Relaxed structures from a DFT study of these cases:
- a Ga dangling bond (backed by three As) with added H near the interface of HfO2 on GaAs(110)
- a Ga dangling bond (backed by three As) near the interface of HfO2 on GaAs(110)

They can include metastable forms and reference structures, such as a clean host or a free molecule. Learned potentials proposed many of the starting structures, and made any amorphous part.

A periodic cell (As48Ga48H3Hf39O78, charge +1), relaxed in HSE06:
216
Lattice="11.3358 0 0 0 12.0234 0 -0.0142 0.5917 27.5038" pbc="T T T"
Ga 8.214 2.269 0.092
As 1.211 0.044 0.318
As 6.901 4.368 0.27
As 1.217 4.119 0.448
Ga 8.697 10.358 0.45
Ga 8.505 6.155 0.607
As 7.331 8.308 0.631
Ga 2.686 10.122 0.583
As 1.274 8.085 0.721
Ga 2.452 2.074 0.798
Ga 2.626 6.052 0.81
Ga 5.867 0.142 2.164
As 9.791 2.18 2.199
As 4.329 2.12 2.342
Ga 11.303 0.224 2.449
Ga 5.673 4.215 2.389
As 4.31 10.234 2.383
Ga 11.236 4.115 2.533
As 4.308 6.217 2.511
Ga 5.709 8.237 2.497
As 9.933 10.238 2.544
As 9.914 6.169 2.569
Ga 11.252 8.206 2.713
As 7.056 0.177 4.339
Ga 8.499 2.157 4.314
As 1.422 0.21 4.431
Ga 2.899 2.164 4.424
As 7.059 4.146 4.415
As 1.455 4.162 4.418
Ga 2.864 10.238 4.416
Ga 2.85 6.196 4.504
Ga 8.447 6.162 4.519
As 7.087 8.203 4.503
Ga 8.478 10.227 4.508
As 1.46 8.214 4.564
As 9.914 2.186 6.34
Ga 5.677 0.175 6.375
As 4.264 2.172 6.45
Ga 0.016 4.176 6.415
Ga 5.671 4.177 6.449
As 4.242 10.214 6.439
Ga 0.007 0.196 6.468
As 4.27 6.188 6.494
As 9.925 6.181 6.465
Ga 0 8.198 6.539
Ga 5.659 8.212 6.49
As 9.932 10.207 6.483
Ga 8.504 2.187 8.363
As 1.451 4.192 8.39
As 7.106 12.19 8.363
As 1.398 0.186 8.494
Ga 2.833 2.168 8.465
As 7.08 4.183 8.45
Ga 2.857 6.197 8.51
Ga 8.5 6.19 8.468
As 1.435 8.188 8.514
As 7.089 8.209 8.476
Ga 2.822 10.217 8.458
Ga 8.535 10.194 8.506
As 9.967 2.209 10.336
Ga 5.667 12.194 10.344
Ga 0.055 4.204 10.378
Ga 5.62 4.182 10.446
As 4.233 2.158 10.476
As 4.256 6.214 10.528
As 9.924 6.177 10.456
Ga 0.045 8.147 10.538
Ga 5.641 8.242 10.463
As 4.192 10.224 10.475
As 9.99 10.165 10.51
Ga 0.011 12.215 10.553
As 7.279 12.187 12.201
Ga 8.486 2.285 12.255
As 1.52 4.175 12.335
As 7.02 4.199 12.442
Ga 8.377 6.218 12.363
As 7.019 8.235 12.462
Ga 8.566 10.124 12.502
Ga 2.731 10.217 12.503
Ga 2.903 2.134 12.583
As 1.452 8.12 12.57
As 1.358 12.238 12.644
Ga 2.965 6.149 12.657
Ga 5.679 12.103 13.931
As 10.009 2.345 14.202
Ga 11.323 4.5 14.156
As 9.671 6.248 14.406
Ga 11.18 8.202 14.42
As 4.157 10.239 14.414
Ga 5.689 4.165 14.535
Ga 5.643 8.253 14.517
As 4.346 2.062 14.56
Ga 11.121 12.24 14.633
As 9.794 10.201 14.68
As 4.291 6.189 14.758
H 8.963 2.409 15.294
O 1.145 5.05 15.445
O 6.474 11.692 15.604
H 6.601 8.472 15.736
O 7.018 4.136 15.967
O 0.408 8.026 16.312
O 0.086 0.748 16.518
Hf 4.375 11.952 16.616
Hf 8.33 5.621 16.734
Hf 1.577 6.267 16.819
O 8.667 7.902 17.214
O 9.062 3.824 17.314
Hf 10.243 9.074 17.326
O 6.539 6.311 17.445
Hf 7.233 11.62 17.386
O 3.089 1.216 17.472
O 5.869 1.207 17.471
O 2.741 10.78 17.485
Hf 10.399 2.344 17.648
Hf 6.933 2.876 17.626
O 3.248 7.507 17.639
O 8.545 1.317 17.708
O 2.905 4.931 17.703
O 5.376 10.531 17.781
O 8.977 10.661 17.817
O 5.105 3.795 17.882
Hf 4.643 5.958 18.012
O 0.262 5.565 18.066
Hf 1.307 12.224 18.063
O 1.09 2.48 18.215
Hf 3.213 3.042 18.386
Hf 3.708 9.32 18.474
O 8.732 5.965 18.738
O 0.062 10.446 18.675
Hf 7.437 7.58 18.924
O 10.829 0.961 19.139
O 10.641 7.96 19.058
O 5.286 7.769 19.238
O 7.267 11.802 19.495
Hf 10.557 5.951 19.644
Hf 9.34 11.718 19.586
O 7.167 3.23 19.667
O 10.435 3.482 19.69
O 2.159 9.095 19.867
O 7.68 9.28 19.893
O 1.943 0.697 19.997
O 4.905 5.246 19.996
O 4.342 2.154 20.06
O 2.255 3.768 20.053
O 4.209 10.385 20.222
Hf 0.732 2.427 20.447
Hf 0.167 9.183 20.366
Hf 6.284 10.495 20.646
O 7.258 6.822 20.825
Hf 8.787 3.406 20.929
O 8.958 1.269 20.981
Hf 5.536 3.471 20.959
O 0.674 6.37 21.064
O 10.124 10.613 21.078
Hf 3.505 0.593 21.246
O 9.409 5.296 21.23
Hf 5.269 6.829 21.243
O 3.298 7.079 21.462
Hf 2.286 5.167 21.564
O 5.433 12.116 21.626
O 10.059 8.05 21.678
Hf 3.123 9.173 21.74
O 5.287 8.844 21.887
O 0.189 1.298 22.107
O 7.222 4.334 22.12
O 0.957 3.681 22.153
O 1.142 8.925 22.229
O 4.112 4.264 22.251
O 7.526 10.846 22.351
O 2.918 1.853 22.628
Hf 8.181 6.26 22.576
O 3.066 11.066 22.572
O 5.944 2.319 22.723
Hf 9.197 9.581 22.726
Hf 9.689 0.925 22.867
O 9.321 3.004 22.863
Hf 0.206 7.248 23.049
O 5.884 6.514 23.172
O 7.752 8.267 23.337
O 1.8 5.903 23.391
Hf 6.275 12.271 23.414
O 10.001 6.052 23.619
Hf 1.011 2.386 23.779
O 10.039 11.151 23.782
Hf 5.817 8.653 23.908
O 7.926 1.141 24.049
Hf 4.243 3.032 23.95
Hf 7.593 3.182 24.002
O 3.533 8.853 23.958
O 10.255 8.604 24.172
O 5.55 10.603 24.317
O 4.61 0.949 24.516
O 7.82 5.313 24.477
O 10.747 1.446 24.619
Hf 3.442 11.364 24.558
O 1.732 12.411 24.689
O 4.016 5.039 24.775
O 0.227 4.211 24.903
O 2.489 3.163 24.958
O 5.92 3.528 25.034
Hf 5.828 5.686 25.17
O 0.879 7.27 25.172
Hf 2.052 5.242 25.273
O 0.958 9.854 25.339
Hf 9.841 5.072 25.361
Hf 11.295 11.644 25.365
O 5.678 7.617 25.553
Hf 2.547 8.53 25.667
O 8.828 3.375 25.792
Hf 10.728 8.555 26.068
O 3.411 10.304 26.324
O 3.09 6.75 26.435
O 9.742 6.761 26.56
O 10.011 10.423 26.586
H 6.409 8.854 26.945
As 7.046 0.697 27.477

A periodic cell (As48Ga48H3Hf39O78, net moment 1 μB), relaxed in HSE06:
216
Lattice="11.3358 0 0 0 12.0234 0 -0.0142 0.5917 27.5038" pbc="T T T"
Ga 8.215 2.273 0.115
As 1.214 0.099 0.284
Ga 2.787 2.086 0.347
As 6.899 4.372 0.285
As 1.232 4.078 0.425
Ga 8.691 10.371 0.469
Ga 8.496 6.169 0.621
As 7.322 8.321 0.647
Ga 2.644 10.162 0.566
As 1.278 8.088 0.719
Ga 2.595 6.027 0.796
Ga 5.838 0.194 2.182
As 9.802 2.186 2.199
Ga 0.001 0.239 2.399
As 4.292 2.135 2.351
Ga 5.654 4.185 2.405
As 4.296 10.254 2.364
Ga 11.271 4.112 2.482
As 4.299 6.209 2.493
Ga 5.678 8.245 2.495
As 9.922 6.163 2.572
As 9.944 10.257 2.552
Ga 11.241 8.211 2.704
As 7.06 0.18 4.343
Ga 8.5 2.164 4.305
As 1.425 0.224 4.414
Ga 2.919 2.169 4.409
As 1.457 4.16 4.404
As 7.065 4.157 4.419
Ga 2.86 10.251 4.398
Ga 2.847 6.194 4.485
Ga 8.447 6.173 4.512
As 7.077 8.209 4.496
Ga 8.478 10.229 4.501
As 1.462 8.218 4.553
As 9.918 2.19 6.336
Ga 0.014 0.2 6.445
Ga 5.678 0.184 6.371
Ga 0.021 4.182 6.396
Ga 5.672 4.176 6.445
As 4.241 10.22 6.43
As 4.261 2.176 6.461
As 4.269 6.19 6.485
As 9.928 6.188 6.463
Ga 0.007 8.203 6.528
Ga 5.656 8.216 6.481
As 9.936 10.211 6.48
Ga 8.509 2.191 8.354
As 1.451 4.195 8.383
Ga 2.826 10.223 8.448
As 7.109 12.193 8.363
As 1.399 0.19 8.487
Ga 2.839 2.172 8.467
As 7.084 4.187 8.45
Ga 2.86 6.198 8.498
Ga 8.504 6.195 8.462
As 1.44 8.192 8.511
As 7.09 8.213 8.471
Ga 8.539 10.198 8.499
As 9.97 2.212 10.334
Ga 5.671 12.198 10.343
Ga 0.059 4.207 10.371
Ga 5.625 4.184 10.444
As 4.235 2.161 10.483
As 4.258 6.216 10.523
As 9.927 6.181 10.455
Ga 0.051 8.15 10.533
Ga 5.645 8.244 10.456
As 4.195 10.227 10.47
As 9.992 10.167 10.509
Ga 0.016 12.217 10.545
As 7.281 12.189 12.204
Ga 8.491 2.286 12.252
As 1.523 4.177 12.334
As 7.024 4.201 12.444
Ga 8.382 6.221 12.362
As 7.021 8.237 12.46
Ga 8.571 10.125 12.502
Ga 2.736 10.219 12.498
Ga 2.908 2.136 12.586
As 1.455 8.121 12.571
As 1.36 12.24 12.643
Ga 2.971 6.151 12.651
Ga 5.682 12.105 13.935
As 10.014 2.346 14.201
Ga -0.008 4.503 14.156
As 9.673 6.248 14.409
Ga 11.184 8.202 14.423
As 4.159 10.24 14.412
Ga 5.693 4.165 14.536
Ga 5.644 8.253 14.514
As 4.348 2.064 14.565
Ga 11.125 12.239 14.633
As 9.797 10.199 14.683
As 4.292 6.189 14.756
H 8.969 2.411 15.294
O 1.148 5.052 15.446
O 6.477 11.691 15.607
H 6.603 8.471 15.733
O 7.021 4.135 15.968
O 0.407 8.026 16.318
O 0.086 0.743 16.518
Hf 4.374 11.947 16.62
Hf 8.331 5.622 16.739
Hf 1.576 6.264 16.828
O 8.666 7.898 17.219
O 9.064 3.824 17.313
Hf 10.242 9.072 17.335
O 6.538 6.308 17.443
Hf 7.234 11.619 17.391
O 3.086 1.21 17.471
O 5.866 1.204 17.474
O 2.742 10.774 17.488
Hf 6.931 2.874 17.628
O 3.246 7.502 17.64
O 8.539 1.318 17.701
Hf 10.396 2.341 17.652
O 2.903 4.929 17.708
O 5.374 10.526 17.777
O 8.98 10.663 17.818
O 5.102 3.792 17.872
Hf 4.645 5.953 18.018
O 0.257 5.562 18.068
Hf 1.304 12.215 18.064
O 1.087 2.476 18.214
Hf 3.213 3.036 18.39
Hf 3.709 9.313 18.48
O 8.729 5.96 18.743
O 0.065 10.436 18.678
Hf 7.431 7.574 18.934
O 10.824 0.951 19.136
O 10.637 7.955 19.063
O 5.286 7.763 19.238
O 7.263 11.795 19.495
Hf 9.335 11.712 19.599
O 7.168 3.226 19.667
O 10.428 3.474 19.685
Hf 10.555 5.947 19.651
O 2.16 9.09 19.87
O 7.684 9.279 19.886
O 1.943 0.691 19.991
O 4.923 5.241 19.989
O 4.346 2.152 20.05
O 2.257 3.763 20.055
O 4.215 10.371 20.223
Hf 0.73 2.421 20.444
Hf 0.168 9.172 20.378
Hf 6.286 10.486 20.656
O 7.257 6.823 20.833
Hf 8.786 3.401 20.938
O 8.95 1.26 20.981
Hf 5.538 3.462 20.965
O 0.675 6.376 21.059
O 10.128 10.608 21.085
Hf 3.503 0.592 21.246
O 9.41 5.293 21.235
Hf 5.268 6.81 21.261
O 3.298 7.071 21.457
Hf 2.275 5.165 21.573
O 5.433 12.112 21.62
O 10.062 8.049 21.685
Hf 3.127 9.167 21.748
O 5.291 8.832 21.887
O 0.176 1.291 22.095
O 0.926 3.685 22.132
O 7.224 4.334 22.123
O 4.118 4.277 22.244
O 1.147 8.918 22.233
O 7.529 10.847 22.348
O 2.91 1.863 22.601
Hf 8.18 6.259 22.591
O 3.065 11.064 22.568
O 5.94 2.319 22.715
Hf 9.2 9.578 22.741
Hf 9.681 0.907 22.874
O 9.32 2.994 22.862
Hf 0.204 7.245 23.067
O 5.885 6.51 23.182
O 7.75 8.267 23.341
O 1.791 5.893 23.395
Hf 6.267 12.273 23.413
O 9.996 6.051 23.63
Hf 0.982 2.396 23.762
O 10.027 11.146 23.797
Hf 5.811 8.649 23.918
O 7.919 1.14 24.05
Hf 4.24 3.039 23.952
Hf 7.604 3.184 24.019
O 3.535 8.842 23.954
O 10.261 8.6 24.177
O 5.546 10.603 24.31
O 4.602 0.953 24.499
O 7.819 5.316 24.489
O 10.733 1.443 24.614
Hf 3.429 11.373 24.561
O 1.725 12.422 24.671
O 4.015 5.037 24.782
O 2.464 3.183 24.887
O 0.21 4.21 24.889
O 5.923 3.527 25.026
Hf 5.824 5.679 25.198
O 0.88 7.274 25.171
Hf 2.044 5.238 25.297
O 0.954 9.864 25.338
Hf 9.844 5.079 25.387
Hf 11.304 11.658 25.399
O 5.691 7.616 25.561
Hf 2.543 8.534 25.675
O 8.829 3.378 25.796
Hf 10.726 8.567 26.084
O 3.41 10.312 26.315
O 3.103 6.762 26.426
O 9.726 6.786 26.564
O 9.997 10.419 26.59
H 6.409 8.872 26.955
As 7.037 0.708 27.495

A periodic cell (As48Ga48H3Hf39O78, charge -1), relaxed in HSE06:
216
Lattice="11.3358 0 0 0 12.0234 0 -0.0142 0.5917 27.5038" pbc="T T T"
As 7.038 0.128 0.014
Ga 8.211 2.276 0.138
As 1.244 0.159 0.242
As 6.898 4.379 0.304
As 1.322 3.996 0.407
Ga 8.686 10.386 0.486
Ga 8.489 6.184 0.639
Ga 2.607 10.195 0.556
As 1.286 8.085 0.719
As 7.315 8.336 0.667
Ga 2.574 5.997 0.79
Ga 5.82 0.237 2.215
As 9.818 2.19 2.196
Ga 0.035 0.242 2.344
As 4.267 2.149 2.354
Ga 11.32 4.105 2.412
Ga 5.643 4.163 2.433
As 4.288 10.271 2.353
As 4.3 6.207 2.484
Ga 5.658 8.255 2.501
As 9.943 6.152 2.569
As 9.957 10.268 2.559
Ga 11.238 8.212 2.696
Ga 8.511 2.17 4.297
As 1.431 0.237 4.399
As 7.076 0.179 4.354
Ga 2.946 2.175 4.405
As 1.462 4.158 4.39
As 7.083 4.167 4.429
Ga 2.86 10.262 4.385
Ga 2.85 6.191 4.471
Ga 8.464 6.177 4.507
As 1.468 8.222 4.548
As 7.083 8.212 4.492
Ga 8.489 10.229 4.502
As 9.928 2.193 6.335
Ga 0.027 0.202 6.427
Ga 5.686 0.189 6.37
Ga 0.033 4.186 6.378
Ga 5.681 4.176 6.445
As 4.247 10.223 6.423
As 4.266 2.178 6.475
As 4.274 6.191 6.48
As 9.939 6.194 6.465
Ga 0.021 8.206 6.523
Ga 5.662 8.217 6.474
As 9.948 10.212 6.485
Ga 8.518 2.193 8.349
As 1.456 4.196 8.379
Ga 2.836 10.226 8.441
As 7.116 12.194 8.368
As 1.406 0.192 8.483
Ga 2.848 2.174 8.472
As 7.091 4.19 8.454
Ga 2.868 6.198 8.492
Ga 8.512 6.198 8.459
As 1.45 8.194 8.512
As 7.095 8.215 8.47
Ga 8.548 10.199 8.497
As 9.977 2.212 10.334
Ga 5.679 12.199 10.345
Ga 0.066 4.208 10.366
Ga 5.634 4.185 10.445
As 4.24 2.163 10.492
As 4.264 6.217 10.522
As 9.933 6.182 10.457
Ga 0.059 8.151 10.532
Ga 5.652 8.245 10.453
As 4.201 10.228 10.47
As 9.998 10.167 10.512
Ga 0.025 12.217 10.54
As 7.287 12.19 12.21
Ga 8.499 2.287 12.253
As 1.527 4.178 12.334
As 7.029 4.2 12.449
Ga 8.389 6.221 12.364
As 7.026 8.238 12.461
Ga 8.578 10.126 12.503
Ga 2.741 10.219 12.497
Ga 2.913 2.136 12.589
As 1.459 8.121 12.575
As 1.363 12.24 12.645
Ga 2.978 6.151 12.65
Ga 5.686 12.106 13.94
As 10.02 2.347 14.204
Ga -0.002 4.505 14.158
As 9.674 6.247 14.415
Ga 11.187 8.2 14.43
As 4.162 10.239 14.412
Ga 5.697 4.164 14.541
Ga 5.648 8.25 14.514
As 4.35 2.063 14.57
Ga 11.127 12.238 14.637
As 9.8 10.197 14.686
As 4.296 6.187 14.757
H 8.975 2.413 15.297
O 1.155 5.057 15.447
O 6.479 11.691 15.61
H 6.605 8.469 15.733
O 7.02 4.131 15.973
O 0.403 8.025 16.325
O 0.083 0.738 16.519
Hf 4.369 11.944 16.626
Hf 8.328 5.622 16.748
Hf 1.568 6.26 16.841
O 8.659 7.892 17.225
O 9.059 3.822 17.316
Hf 10.236 9.068 17.345
O 6.532 6.302 17.445
Hf 7.229 11.616 17.397
O 3.078 1.207 17.473
O 5.857 1.201 17.48
O 2.737 10.769 17.491
Hf 6.922 2.873 17.638
O 3.238 7.495 17.642
O 8.528 1.317 17.702
Hf 10.387 2.338 17.661
O 2.893 4.927 17.721
O 5.367 10.522 17.773
O 8.976 10.662 17.821
O 5.091 3.79 17.863
Hf 4.64 5.947 18.028
O 0.238 5.556 18.066
Hf 1.297 12.206 18.068
O 1.079 2.473 18.215
Hf 3.208 3.031 18.4
Hf 3.704 9.305 18.487
O 0.063 10.427 18.68
O 8.719 5.955 18.751
Hf 7.418 7.566 18.945
O 10.814 0.941 19.135
O 10.63 7.949 19.067
O 5.278 7.754 19.238
O 7.253 11.787 19.496
Hf 9.324 11.707 19.612
O 7.155 3.224 19.673
O 10.414 3.464 19.681
Hf 10.548 5.943 19.661
O 2.154 9.085 19.872
O 7.679 9.276 19.881
O 1.937 0.686 19.989
O 4.343 2.152 20.047
O 4.926 5.233 19.991
O 2.252 3.756 20.063
O 4.217 10.351 20.223
Hf 0.72 2.416 20.444
Hf 0.164 9.162 20.388
Hf 6.281 10.477 20.666
O 7.247 6.821 20.841
Hf 8.776 3.397 20.946
O 8.933 1.252 20.98
Hf 5.528 3.453 20.991
O 0.672 6.38 21.052
O 10.126 10.604 21.09
O 9.403 5.289 21.24
Hf 3.492 0.598 21.254
Hf 5.26 6.792 21.279
O 3.29 7.064 21.455
Hf 2.262 5.161 21.589
O 5.423 12.106 21.616
O 10.06 8.049 21.689
Hf 3.125 9.16 21.755
O 5.289 8.819 21.889
O 0.154 1.285 22.084
O 0.881 3.694 22.111
O 7.221 4.332 22.131
O 1.144 8.913 22.235
O 4.114 4.286 22.256
O 7.528 10.849 22.346
O 2.891 1.874 22.583
Hf 8.172 6.257 22.605
O 3.055 11.061 22.561
O 5.924 2.316 22.721
Hf 9.198 9.574 22.755
Hf 9.664 0.886 22.881
O 9.315 2.983 22.86
Hf 0.197 7.244 23.081
O 5.877 6.505 23.194
O 7.742 8.267 23.344
O 1.772 5.89 23.396
Hf 6.254 12.272 23.413
O 9.982 6.057 23.639
Hf 0.931 2.414 23.745
O 10.009 11.14 23.809
Hf 5.8 8.645 23.928
Hf 4.227 3.037 23.989
Hf 7.612 3.183 24.039
O 3.53 8.836 23.952
O 7.906 1.136 24.051
O 10.26 8.598 24.183
O 5.538 10.601 24.305
O 4.586 0.946 24.48
O 7.812 5.322 24.5
O 10.705 1.439 24.613
Hf 3.404 11.377 24.561
O 1.71 12.435 24.652
O 2.409 3.229 24.798
O 4.007 5.037 24.805
O 0.172 4.222 24.887
O 5.928 3.536 25.021
Hf 5.813 5.675 25.226
O 0.877 7.28 25.172
Hf 2.022 5.246 25.324
O 0.948 9.878 25.34
Hf 9.827 5.096 25.412
Hf 11.308 11.676 25.434
O 5.7 7.618 25.571
Hf 2.538 8.541 25.686
O 8.821 3.381 25.801
Hf 10.724 8.581 26.098
O 3.408 10.318 26.309
O 3.112 6.779 26.422
O 9.709 6.814 26.572
O 9.98 10.418 26.595
H 6.408 8.886 26.971
Ga 3.212 2.606 27.463

A periodic cell (As48Ga48H5Hf39O78, charge -1), relaxed in r2SCAN:
218
Lattice="11.3358 0 0 0 12.0234 0 -0.0142 0.5917 27.5038" pbc="T T T"
Ga 8.222 2.278 0.114
As 1.249 0.114 0.303
As 6.9 4.379 0.284
Ga 2.834 2.057 0.435
As 1.32 4.05 0.427
Ga 8.699 10.387 0.487
Ga 8.5 6.174 0.628
Ga 2.661 10.162 0.576
As 1.291 8.088 0.713
As 7.339 8.333 0.652
Ga 2.628 6.036 0.8
Ga 5.856 0.195 2.193
As 9.82 2.186 2.202
Ga 0.026 0.237 2.413
As 4.297 2.124 2.413
Ga 5.659 4.179 2.417
As 4.31 10.253 2.37
Ga 11.311 4.098 2.463
As 4.32 6.215 2.503
Ga 5.697 8.251 2.508
As 9.947 6.149 2.56
As 9.964 10.26 2.558
Ga 11.254 8.207 2.699
As 7.069 0.178 4.342
Ga 8.511 2.159 4.313
As 1.437 0.22 4.437
As 1.464 4.165 4.412
As 7.075 4.153 4.423
Ga 2.873 10.241 4.414
Ga 2.924 2.173 4.454
Ga 2.86 6.195 4.496
Ga 8.462 6.163 4.504
As 7.1 8.206 4.499
Ga 8.492 10.236 4.51
As 1.464 8.212 4.554
As 9.934 2.196 6.339
Ga 5.697 0.179 6.404
Ga 0.019 4.194 6.4
As 4.254 10.207 6.433
Ga 0.015 0.193 6.468
As 4.271 2.18 6.48
Ga 5.673 4.174 6.452
As 4.273 6.189 6.501
As 9.913 6.184 6.465
Ga 0.005 8.184 6.532
Ga 5.666 8.21 6.487
As 9.947 10.196 6.486
As 7.196 12.191 8.343
Ga 8.542 2.198 8.373
As 1.435 4.196 8.384
As 1.393 0.185 8.502
Ga 2.841 2.17 8.495
As 7.082 4.177 8.462
Ga 2.84 6.196 8.511
Ga 8.49 6.191 8.475
As 1.426 8.188 8.509
As 7.086 8.215 8.49
Ga 2.84 10.223 8.472
Ga 8.569 10.183 8.522
H 4.295 12.188 8.49
Ga 5.25 12.196 9.823
As 9.96 2.21 10.377
Ga 0.049 4.197 10.379
As 4.183 2.24 10.537
Ga 5.63 4.191 10.47
As 4.254 6.207 10.535
As 9.919 6.172 10.467
Ga 0.042 8.142 10.535
Ga 5.648 8.222 10.495
As 4.144 10.131 10.53
As 9.986 10.153 10.549
Ga -0.002 12.208 10.542
As 7.159 12.158 12.034
Ga 8.433 2.178 12.281
As 1.495 4.174 12.359
Ga 8.375 6.207 12.375
As 7.044 4.174 12.453
As 7.039 8.236 12.484
Ga 2.712 10.191 12.54
Ga 8.514 10.206 12.523
Ga 2.886 2.143 12.627
As 1.435 8.1 12.588
As 1.357 12.229 12.644
Ga 2.959 6.138 12.665
Ga 5.707 12.094 13.887
As 9.991 2.32 14.222
Ga 11.294 4.479 14.174
As 9.657 6.238 14.428
Ga 11.161 8.189 14.422
As 4.159 10.234 14.431
Ga 5.69 4.157 14.521
Ga 5.644 8.246 14.52
As 4.355 2.051 14.581
Ga 11.126 12.222 14.625
As 9.794 10.191 14.699
As 4.292 6.179 14.772
H 8.952 2.359 15.323
O 1.135 5.023 15.459
O 6.504 11.695 15.581
H 6.579 8.47 15.753
O 7.025 4.135 15.964
O 0.41 8.01 16.325
O 0.094 0.728 16.522
Hf 4.381 11.951 16.594
Hf 8.33 5.618 16.735
Hf 1.572 6.256 16.819
O 8.666 7.915 17.221
O 9.073 3.829 17.314
Hf 10.249 9.084 17.319
O 6.537 6.314 17.439
Hf 7.237 11.618 17.369
O 3.097 1.202 17.48
O 5.873 1.207 17.462
O 2.741 10.767 17.476
Hf 10.403 2.338 17.628
Hf 6.937 2.877 17.621
O 3.245 7.506 17.636
O 8.548 1.317 17.706
O 2.9 4.929 17.715
O 5.388 10.526 17.767
O 8.982 10.667 17.826
O 5.106 3.794 17.864
Hf 4.643 5.961 18.007
O 0.261 5.55 18.072
Hf 1.31 12.204 18.059
O 1.093 2.484 18.206
Hf 3.223 3.034 18.383
Hf 3.717 9.318 18.466
O 8.727 5.967 18.745
O 0.081 10.438 18.669
Hf 7.434 7.589 18.926
O 10.823 0.957 19.136
O 10.639 7.959 19.057
O 5.289 7.779 19.235
O 7.252 11.812 19.49
Hf 10.556 5.956 19.647
Hf 9.326 11.724 19.593
O 7.167 3.239 19.662
O 10.43 3.484 19.682
O 2.163 9.087 19.86
O 7.7 9.289 19.898
O 1.939 0.685 19.992
O 4.357 2.151 20.047
O 4.919 5.245 19.987
O 2.269 3.758 20.057
O 4.212 10.387 20.213
Hf 0.728 2.427 20.432
Hf 0.171 9.179 20.365
Hf 6.287 10.499 20.645
O 7.26 6.832 20.827
Hf 8.789 3.411 20.929
O 8.933 1.271 20.975
Hf 5.539 3.468 20.969
O 0.679 6.397 21.051
O 10.134 10.624 21.081
Hf 3.499 0.601 21.243
O 9.417 5.302 21.237
Hf 5.269 6.816 21.256
O 3.295 7.08 21.451
Hf 2.277 5.176 21.559
O 5.429 12.114 21.625
O 10.053 8.052 21.681
Hf 3.13 9.176 21.735
O 5.296 8.843 21.879
O 0.169 1.293 22.085
O 0.899 3.71 22.115
O 7.227 4.348 22.123
O 1.146 8.934 22.231
O 4.114 4.285 22.251
O 7.544 10.87 22.343
O 2.899 1.875 22.589
Hf 8.186 6.274 22.581
O 3.061 11.068 22.571
O 5.94 2.324 22.711
Hf 9.203 9.588 22.735
Hf 9.673 0.902 22.861
O 9.334 3.002 22.856
Hf 0.21 7.259 23.062
O 5.877 6.515 23.18
O 7.748 8.28 23.338
O 1.791 5.901 23.383
Hf 6.268 12.28 23.413
O 10.001 6.066 23.621
Hf 0.948 2.43 23.745
O 10.04 11.151 23.798
Hf 5.806 8.656 23.915
O 3.539 8.825 23.941
Hf 4.231 3.049 23.965
Hf 7.608 3.192 24.009
O 7.922 1.147 24.051
O 10.261 8.612 24.18
O 5.545 10.609 24.308
O 4.596 0.964 24.496
O 7.819 5.336 24.484
O 10.717 1.458 24.614
Hf 3.416 11.394 24.56
O 1.725 12.455 24.669
O 2.429 3.225 24.835
O 4.015 5.049 24.794
O 0.188 4.232 24.891
O 5.93 3.538 25.018
Hf 5.828 5.69 25.202
O 0.888 7.286 25.167
Hf 2.04 5.262 25.291
O 0.966 9.887 25.324
Hf 9.824 5.099 25.382
Hf 11.309 11.683 25.401
O 5.694 7.628 25.567
Hf 2.556 8.548 25.668
O 8.824 3.383 25.784
Hf 10.735 8.587 26.086
O 3.424 10.323 26.311
O 3.119 6.78 26.422
O 9.742 6.799 26.566
O 10.015 10.441 26.599
H 3.877 2.63 26.784
H 6.422 8.905 26.962
As 7.044 0.715 27.487
